Relaxed structures: RaBiO2I

In RaBiO2I, one O atom in 12 was replaced by N, F or S. All runs used one cell of 30 atoms, in which the atoms and the lattice relaxed.

RaBiO2I (C2/c), relaxed in HSE06:
{"group": "C2/c", "cell": {"a": 6.207, "b": 14.859, "c": 5.865, "beta": 90.01}, "sites": [["Bi", "4e", 0, 0.4359, 0.25], ["I", "4e", 0, 0.2498, 0.75], ["O", "8f", 0.2164, 0.5, 0], ["Ra", "4e", 0, 0.1032, 0.25]]}

RaBiO2I (C2/c), relaxed in PBEsol:
{"group": "C2/c", "cell": {"a": 6.149, "b": 14.307, "c": 5.879, "beta": 90.01}, "sites": [["Bi", "4e", 0, 0.4324, 0.25], ["I", "4e", 0, 0.2498, 0.75], ["O", "8f", 0.2206, 0.5, 0], ["Ra", "4e", 0, 0.1049, 0.25]]}

RaBiO2I (C2/c), relaxed in r2SCAN:
{"group": "C2/c", "cell": {"a": 6.229, "b": 14.719, "c": 5.898, "beta": 90.01}, "sites": [["Bi", "4e", 0, 0.435, 0.25], ["I", "4e", 0, 0.25, 0.75], ["O", "8f", 0.2173, 0.5, 0], ["Ra", "4e", 0, 0.1039, 0.25]]}

RaBiO2I (C2/c), relaxed in CAM-B3LYP:
{"group": "C2/c", "cell": {"a": 6.243, "b": 15.123, "c": 5.887, "beta": 90.01}, "sites": [["Bi", "4e", 0, 0.4373, 0.75], ["I", "4e", 0, 0.249, 0.25], ["O", "8f", 0.2146, 0.5, 0.5], ["Ra", "4e", 0, 0.1023, 0.75]]}

N substituting for O in RaBiO2I (C2/c), 1 in 12, spin-polarized, relaxed in HSE06:
30
Lattice="6.2353 -0.0031 -5.8888 -3.1181 -7.4028 -5.8927 -3.1177 7.3961 -5.8853" pbc="T T T"
O -1.784 0.006 -14.729
Ra -0.061 -1.532 -13.297
Bi -3.141 0.946 -13.253
I 0.001 3.652 -13.225
O -4.487 -0.014 -11.797
O -1.804 -0.008 -11.778
N 1.77 -0.023 -11.776
Ra 3.114 -5.867 -10.318
I 0.004 -3.676 -10.321
Bi -3.148 -0.978 -10.324
Bi 3.177 -0.943 -10.277
Ra -0.055 1.498 -10.263
I -3.115 3.677 -10.296
I 3.096 3.669 -10.316
O -4.459 -0.002 -8.87
O -1.766 -0.074 -8.831
O 1.795 -0.007 -8.797
O 4.489 0.052 -8.828
I -3.133 -3.664 -7.361
Bi -3.075 0.92 -7.379
I -0.004 3.71 -7.367
Ra -3.129 5.872 -7.364
Ra 0.032 -1.552 -7.341
Bi 3.119 0.965 -7.347
O -1.694 -0.002 -5.884
O 1.776 0.017 -5.871
O 4.462 -0.003 -5.893
Bi 3.109 -0.941 -4.421
Ra 0.019 1.553 -4.419
O 1.765 -0.002 -2.945

N substituting for O in RaBiO2I (C2/c), 1 in 12, spin-polarized, relaxed in PBEsol:
30
Lattice="6.1749 -0.0109 -5.8983 -3.0849 -7.1498 -5.9089 -3.0861 7.1294 -5.8835" pbc="T T T"
O -1.728 -0.011 -14.747
Ra -0.029 -1.52 -13.301
Bi -3.101 0.941 -13.274
I 0.004 3.511 -13.249
O -4.465 -0.031 -11.82
O -1.75 -0.022 -11.792
N 1.74 -0.023 -11.792
Ra 3.086 -5.65 -10.347
I 0.01 -3.565 -10.336
Bi -3.114 -1.006 -10.35
Bi 3.113 -0.905 -10.313
Ra -0.036 1.462 -10.28
I -3.083 3.526 -10.292
I 3.074 3.55 -10.322
O -4.447 -0.016 -8.901
O -1.728 -0.097 -8.839
O 1.735 -0.015 -8.788
O 4.451 0.053 -8.848
I -3.086 -3.565 -7.382
Bi -3.065 0.864 -7.375
I -0.004 3.579 -7.372
Ra -3.106 5.634 -7.372
Ra 0.039 -1.546 -7.344
Bi 3.078 0.975 -7.346
O -1.628 -0.011 -5.893
O 1.734 0.005 -5.872
O 4.443 -0.012 -5.903
Bi 3.085 -0.966 -4.416
Ra 0.027 1.528 -4.427
O 1.72 -0.006 -2.95

N substituting for O in RaBiO2I (C2/c), 1 in 12, spin-polarized, relaxed in r2SCAN:
30
Lattice="6.2564 -0.0038 -5.921 -3.1281 -7.3363 -5.9253 -3.1278 7.3283 -5.9162" pbc="T T T"
O -1.782 0.007 -14.81
Ra -0.055 -1.53 -13.37
Bi -3.15 0.949 -13.324
I 0.003 3.617 -13.297
O -4.509 -0.015 -11.863
O -1.8 -0.01 -11.844
N 1.771 -0.024 -11.84
Ra 3.126 -5.804 -10.376
I 0.006 -3.644 -10.377
Bi -3.158 -0.98 -10.382
I -3.125 3.64 -10.351
I 3.107 3.63 -10.373
Bi 3.186 -0.94 -10.335
Ra -0.051 1.492 -10.317
O -1.769 -0.077 -8.882
O -4.479 -0.004 -8.921
O 4.505 0.052 -8.872
O 1.797 -0.006 -8.841
I -3.141 -3.628 -7.401
Ra 0.033 -1.548 -7.381
Bi -3.086 0.914 -7.418
Bi 3.128 0.972 -7.385
I -0.004 3.678 -7.404
Ra -3.142 5.806 -7.404
O -1.691 -0.002 -5.916
O 1.776 0.017 -5.9
O 4.484 -0.004 -5.924
Bi 3.12 -0.952 -4.443
Ra 0.018 1.55 -4.441
O 1.763 -0.003 -2.96

S substituting for O in RaBiO2I (C2/c), 1 in 12, relaxed in HSE06:
30
Lattice="6.2767 -0.0253 -5.9078 -3.1899 -7.5277 -5.9907 -3.1728 7.4546 -5.9144" pbc="T T T"
O -1.918 -0.083 -14.861
Ra -0.321 -1.804 -13.556
Bi -3.281 0.883 -13.395
O -4.616 -0.097 -11.953
S 1.56 -0.218 -11.868
O -1.927 -0.011 -11.892
Bi -3.229 -0.991 -10.451
Ra 3.083 -6.001 -10.415
I -0.074 -3.799 -10.436
I 3.041 3.591 -10.419
Ra -0.248 1.621 -10.318
Bi 3.372 -1.045 -10.205
O -4.456 0.084 -9.066
O -1.764 -0.139 -8.929
O 1.933 -0.13 -8.774
O 4.619 0.051 -8.816
I -3.198 -3.803 -7.462
Bi -3.028 0.91 -7.529
I 3.096 -3.796 -7.431
Ra 0.033 -1.568 -7.431
Bi 3.163 0.932 -7.359
I -0.12 3.698 -7.384
Ra -3.172 5.927 -7.365
O -1.726 -0.012 -5.912
O 1.778 0.022 -5.877
O 4.477 -0.044 -5.897
I -0.065 -3.7 -4.452
Bi 3.085 -0.953 -4.442
Ra 0.024 1.559 -4.432
O 1.763 -0.016 -2.956

S substituting for O in RaBiO2I (C2/c), 1 in 12, relaxed in PBEsol:
30
Lattice="6.2237 -0.031 -5.9308 -3.1436 -7.2264 -6.0019 -3.1323 7.1497 -5.9144" pbc="T T T"
O -1.833 -0.07 -14.905
Ra -0.257 -1.758 -13.613
Bi -3.199 0.89 -13.408
I -0.038 3.495 -13.35
S 1.544 -0.208 -11.889
O -4.566 -0.078 -11.947
O -1.837 -0.049 -11.924
I -0.037 -3.633 -10.468
Bi -3.171 -1.032 -10.469
I 3.041 3.41 -10.463
Ra 3.08 -5.731 -10.447
Ra -0.204 1.56 -10.296
Bi 3.328 -1.052 -10.231
O -1.715 -0.165 -8.956
O -4.449 0.009 -9.044
O 1.858 -0.085 -8.817
O 4.584 0.061 -8.835
I -3.146 -3.633 -7.478
Bi -2.994 0.897 -7.544
Ra 0.041 -1.553 -7.438
Bi 3.124 0.958 -7.381
I -0.109 3.557 -7.383
Ra -3.137 5.667 -7.365
O -1.667 -0.032 -5.929
O 1.736 0.01 -5.903
O 4.467 -0.029 -5.921
Bi 3.072 -0.96 -4.457
I -0.061 -3.56 -4.446
Ra 0.031 1.519 -4.441
O 1.73 -0.02 -2.96

S substituting for O in RaBiO2I (C2/c), 1 in 12, relaxed in r2SCAN:
30
Lattice="6.2991 -0.0275 -5.9511 -3.1928 -7.4416 -6.0287 -3.1792 7.3687 -5.9493" pbc="T T T"
O -1.9 -0.071 -14.966
Ra -0.293 -1.788 -13.662
Bi -3.271 0.885 -13.477
I -0.062 3.609 -13.42
O -4.624 -0.09 -12.02
O -1.909 -0.029 -11.975
S 1.569 -0.213 -11.944
Ra 3.104 -5.917 -10.488
I -0.055 -3.748 -10.507
Bi -3.229 -1.009 -10.522
I 3.066 3.529 -10.499
Ra -0.231 1.601 -10.364
Bi 3.376 -1.04 -10.274
O -4.483 0.05 -9.112
O -1.764 -0.157 -8.992
O 4.631 0.061 -8.874
O 1.919 -0.106 -8.839
Bi -3.038 0.9 -7.582
I -3.198 -3.743 -7.511
Ra 0.037 -1.571 -7.475
Bi 3.169 0.946 -7.41
I -0.112 3.665 -7.425
Ra -3.185 5.85 -7.409
O -1.718 -0.017 -5.952
O 1.781 0.018 -5.92
O 4.496 -0.037 -5.939
I -0.063 -3.667 -4.478
Bi 3.101 -0.954 -4.47
Ra 0.028 1.555 -4.46
O 1.764 -0.018 -2.973
